Relaxed structures from a DFT study of the gas-phase abstraction AlCl3 + SiCl3 → AlCl2 + SiCl4

They can include metastable forms and fragments. Learned potentials proposed many of the starting structures.

A free molecule (3 Cl and 1 Si atoms, doublet), relaxed in ωB97X-D3(BJ):
4
pbc="F F F"
Cl -1.864 -0.485 -0.083
Si 0.115 -0.178 -0.469
Cl 0.517 1.819 -0.376
Cl 1.232 -1.156 0.928

A free molecule (4 Cl and 1 Si atoms, singlet), relaxed in ωB97X-D3(BJ):
5
pbc="F F F"
Cl -1.63 -0.829 0.854
Si -0.001 0 0
Cl 1.202 -1.456 -0.71
Cl 1 1.085 1.374
Cl -0.571 1.2 -1.518

The reactants' complex (1 Al, 6 Cl and 1 Si atoms, doublet), relaxed in ωB97X-D3(BJ):
8
pbc="F F F"
Al -0.344 1.439 0.727
Cl -2.204 0.458 0.772
Cl 0.229 2.047 -1.202
Cl 0.286 2.527 2.383
Cl -0.691 -3.079 -0.364
Si 0.096 -1.295 -0.911
Cl 1.587 -1.563 -2.255
Cl 1.042 -0.534 0.85
